Relaxed crystal structures

Pb2HfO4 (P42/mbc), relaxed in r2SCAN:
{"group": "P4_2/mbc", "cell": {"a": 8.896, "c": 6.383}, "sites": [["Pb", "8h", 0.1487, 0.1627, 0], ["Hf", "4d", 0, 0.5, 0.25], ["O", "8g", 0.3343, 0.8343, 0.25], ["O", "8h", 0.0953, 0.6208, 0]]}

PbHfO3 (Pnma), relaxed in r2SCAN:
{"group": "Pnma", "cell": {"a": 7.706, "b": 3.278, "c": 11.858}, "sites": [["Hf", "4c", 0.1854, 0.25, 0.0333], ["Pb", "4c", 0.5097, 0.75, 0.2018], ["O", "4c", 0.0114, 0.75, 0.0924], ["O", "4c", 0.3157, 0.75, -0.0213], ["O", "4c", 0.2954, 0.25, 0.1896]]}

HfSnO3 (Pnma), relaxed in r2SCAN:
{"group": "Pnma", "cell": {"a": 8.03, "b": 3.257, "c": 11.534}, "sites": [["Hf", "4c", 0.1787, 0.25, 0.0365], ["Sn", "4c", 0.4776, 0.75, 0.2021], ["O", "4c", 0.0038, 0.75, 0.0982], ["O", "4c", 0.3047, 0.75, -0.0093], ["O", "4c", 0.2985, 0.25, 0.196]]}

Pb2ZrO4 (P42/mbc), relaxed in r2SCAN:
{"group": "P4_2/mbc", "cell": {"a": 8.915, "c": 6.441}, "sites": [["Pb", "8h", 0.1497, 0.1633, 0], ["Zr", "4d", 0, 0.5, 0.25], ["O", "8g", 0.3334, 0.8334, 0.25], ["O", "8h", 0.0948, 0.6217, 0]]}

Tl2HfO3 (Cmcm), relaxed in r2SCAN:
{"group": "Cmcm", "cell": {"a": 10.384, "b": 7.341, "c": 5.863}, "sites": [["Tl", "8g", 0.3369, 0.1217, 0.25], ["Hf", "4c", 0, 0.086, 0.25], ["O", "8e", 0.1272, 0, 0], ["O", "4c", 0, 0.3467, 0.25]]}

K2HfO3 (Cmcm), relaxed in r2SCAN:
{"group": "Cmcm", "cell": {"a": 10.345, "b": 7.076, "c": 5.806}, "sites": [["K", "8g", 0.336, 0.1405, 0.25], ["Hf", "4c", 0, 0.0899, 0.25], ["O", "8e", 0.1293, 0, 0], ["O", "4c", 0, 0.3574, 0.25]]}

Pb2HfO4 (Aea2), relaxed in r2SCAN:
{"group": "Aea2", "cell": {"a": 5.875, "b": 13.004, "c": 5.826}, "sites": [["Hf", "4a", 0, 0, 0], ["Pb", "8b", 0.0282, 0.3475, 0.0405], ["O", "8b", 0.2576, 0.0136, 0.2282], ["O", "8b", -0.0638, 0.1594, -0.0456]]}

Pb2HfO4 (I4/mmm), relaxed in r2SCAN:
{"group": "I4/mmm", "cell": {"a": 3.732, "c": 16.654}, "sites": [["Pb", "4e", 0, 0, 0.3485], ["Hf", "2a", 0, 0, 0], ["O", "8g", 0, 0.5, 0.0742]]}
